Relaxed structures: monolayer BiOCl on RuO2(110)

The learned potential PET-MAD placed the sheet on the contact. DFT then relaxed the sheet and the contact's outer planes.

The sheet on a slab of the contact (Bi10Cl10O58Ru24), relaxed in r2SCAN+rVV10:
102
Lattice="3.8515 7.7029 0 -7.7029 3.8515 0 0 0 30.176" pbc="T T F"
O 0 0 7.081
O -4.814 4.814 7.081
O -1.926 5.777 7.081
O 0.963 6.74 7.081
O -2.033 1.283 8.144
O 0.856 2.246 8.144
O -2.782 3.531 8.144
O 0.107 4.494 8.144
O -3.958 7.06 8.144
O -1.07 8.023 8.144
O -4.708 9.309 8.144
O -1.819 10.271 8.144
Ru -3.852 1.926 8.216
Ru -0.963 2.889 8.216
Ru 1.926 3.852 8.216
Ru -6.259 4.333 8.216
Ru -3.37 5.296 8.216
Ru -0.481 6.259 8.216
Ru 2.407 7.222 8.216
Ru -2.889 8.666 8.216
O 0 0 9.503
O -4.814 4.814 9.503
O -1.926 5.777 9.503
O 0.963 6.74 9.503
O -3.852 1.926 10.129
O -0.963 2.889 10.129
O 1.926 3.852 10.129
O -2.889 8.666 10.129
Ru 0 0 11.403
Ru -2.407 2.407 11.403
O -5.884 3.209 11.406
Ru 0.481 3.37 11.403
O -2.995 4.172 11.406
Ru -4.814 4.814 11.403
O -0.107 5.135 11.406
O -6.633 5.457 11.406
Ru -1.926 5.777 11.403
O 2.782 6.097 11.406
O -3.745 6.42 11.406
Ru 0.963 6.74 11.403
O -0.856 7.383 11.406
Ru -4.333 8.184 11.403
O 2.032 8.346 11.406
Ru -1.444 9.147 11.403
O -3.852 1.926 12.648
O -0.963 2.889 12.648
O 1.926 3.852 12.648
O -2.889 8.666 12.648
O 0 0 13.344
O -4.814 4.814 13.344
O -1.926 5.777 13.344
O 0.963 6.74 13.344
Ru -5.767 7.704 14.501
Ru -2.9 8.664 14.509
O -2.052 1.312 14.623
O 0.871 2.27 14.614
Ru -0.952 2.885 14.582
O -2.771 3.503 14.627
O 0.129 4.48 14.646
O -3.961 7.066 14.646
O -1.092 8.038 14.639
Ru -0.017 9.635 14.55
O -1.837 10.252 14.591
Ru -6.215 4.349 14.653
Ru -3.416 5.258 14.667
Ru -0.442 6.271 14.668
Ru 2.364 7.232 14.659
O -4.704 9.302 14.661
O -0.006 0.069 15.694
O -1.934 5.733 15.71
O -4.814 4.732 15.911
O 0.978 6.796 15.913
Cl -0.725 2.727 17.319
Cl -4.338 2.211 17.386
Cl -4.474 6.647 17.795
Cl -4.448 10.097 17.881
Cl -0.673 6.405 18.043
Bi 1.251 8.288 19.034
Bi -6.406 4.468 19.078
Bi -2.532 4.491 19.053
Bi 1.332 4.5 19.11
Bi -2.579 8.304 19.126
O -0.595 0.634 20.301
O -2.555 2.54 20.275
O -4.496 4.463 20.299
O -6.423 6.377 20.32
O -2.522 10.285 20.345
O -0.671 4.443 20.351
O -2.584 6.377 20.394
O 1.311 6.397 20.399
O -4.486 8.324 20.426
O -0.592 8.338 20.378
Bi -0.643 2.534 21.587
Bi -4.462 2.55 21.601
Bi -4.488 6.38 21.634
Bi -0.629 6.39 21.625
Bi -4.476 10.273 21.631
Cl -6.404 4.474 23.013
Cl -2.567 4.468 23.008
Cl 1.28 4.467 22.998
Cl -2.544 8.325 22.994
Cl 1.312 8.318 23.007

The sheet on a slab of the contact (Bi10Cl10O74Ru32), relaxed in r2SCAN+rVV10:
126
Lattice="3.8515 7.7029 0 -7.7029 3.8515 0 0 0 33.3749" pbc="T T F"
O -3.852 1.926 7.065
O -0.963 2.889 7.065
O 1.926 3.852 7.065
O -2.889 8.666 7.065
O -5.884 3.209 8.123
O -2.995 4.172 8.123
O -0.107 5.135 8.123
O -6.633 5.457 8.123
O 2.782 6.097 8.123
O -3.745 6.42 8.123
O -0.856 7.383 8.123
O 2.032 8.346 8.123
Ru 0 0 8.199
Ru -2.407 2.407 8.199
Ru 0.481 3.37 8.199
Ru -4.814 4.814 8.199
Ru -1.926 5.777 8.199
Ru 0.963 6.74 8.199
Ru -4.333 8.184 8.199
Ru -1.444 9.147 8.199
O -3.852 1.926 9.481
O -0.963 2.889 9.481
O 1.926 3.852 9.481
O -2.889 8.666 9.481
O 0 0 10.11
O -4.814 4.814 10.11
O -1.926 5.777 10.11
O 0.963 6.74 10.11
O -2.033 1.283 11.386
Ru -3.852 1.926 11.385
O 0.856 2.246 11.386
Ru -0.963 2.889 11.385
O -2.782 3.531 11.386
Ru 1.926 3.852 11.385
Ru -6.259 4.333 11.385
O 0.107 4.494 11.386
Ru -3.37 5.296 11.385
Ru -0.481 6.259 11.385
O -3.958 7.06 11.386
Ru 2.407 7.222 11.385
O -1.07 8.023 11.386
Ru -2.889 8.666 11.385
O -4.708 9.309 11.386
O -1.819 10.271 11.386
O 0 0 12.646
O -4.814 4.814 12.646
O -1.926 5.777 12.646
O 0.963 6.74 12.646
O -3.852 1.926 13.328
O -0.963 2.889 13.328
O 1.926 3.852 13.328
O -2.889 8.666 13.328
Ru 0 0 14.585
Ru -2.407 2.407 14.585
O -5.884 3.209 14.588
Ru 0.481 3.37 14.585
O -2.995 4.172 14.588
Ru -4.814 4.814 14.585
O -0.107 5.135 14.588
O -6.633 5.457 14.588
Ru -1.926 5.777 14.585
O 2.782 6.097 14.588
O -3.745 6.42 14.588
Ru 0.963 6.74 14.585
O -0.856 7.383 14.588
Ru -4.333 8.184 14.585
O 2.032 8.346 14.588
Ru -1.444 9.147 14.585
O -3.852 1.926 15.83
O -0.963 2.889 15.83
O 1.926 3.852 15.83
O -2.889 8.666 15.83
O 0 0 16.524
O -4.814 4.814 16.524
O -1.926 5.777 16.524
O 0.963 6.74 16.524
Ru -5.767 7.703 17.68
Ru -2.899 8.664 17.689
Ru -0.016 9.635 17.724
O -2.051 1.312 17.802
O 0.87 2.27 17.795
Ru -0.952 2.886 17.758
O -2.771 3.503 17.807
Ru -6.214 4.35 17.837
O 0.129 4.479 17.829
O -3.961 7.066 17.828
Ru 2.362 7.231 17.843
O -1.091 8.04 17.821
O -4.704 9.301 17.843
O -1.835 10.251 17.772
Ru -3.418 5.258 17.851
Ru -0.439 6.272 17.852
O -0.007 0.066 18.871
O -1.932 5.734 18.885
O -4.813 4.73 19.094
O 0.975 6.801 19.099
Cl -0.722 2.715 20.531
Cl -4.354 2.227 20.615
Cl -4.474 6.637 20.995
Cl -4.451 10.098 21.076
Cl -0.677 6.402 21.236
Bi 1.249 8.288 22.239
Bi -6.408 4.464 22.282
Bi -2.534 4.486 22.259
Bi 1.329 4.495 22.313
Bi -2.579 8.302 22.328
O -0.599 0.63 23.505
O -2.556 2.536 23.483
O -4.498 4.46 23.504
O -6.424 6.374 23.523
O -2.527 10.281 23.549
O -0.67 4.44 23.555
O -2.585 6.373 23.597
O 1.308 6.394 23.599
O -4.489 8.321 23.627
O -0.595 8.334 23.582
Bi -4.466 2.547 24.806
Bi -0.644 2.53 24.792
Bi -4.489 6.377 24.836
Bi -0.631 6.387 24.829
Bi -4.479 10.269 24.833
Cl -6.406 4.471 26.216
Cl -2.569 4.464 26.211
Cl 1.279 4.464 26.201
Cl -2.547 8.322 26.197
Cl 1.31 8.315 26.21
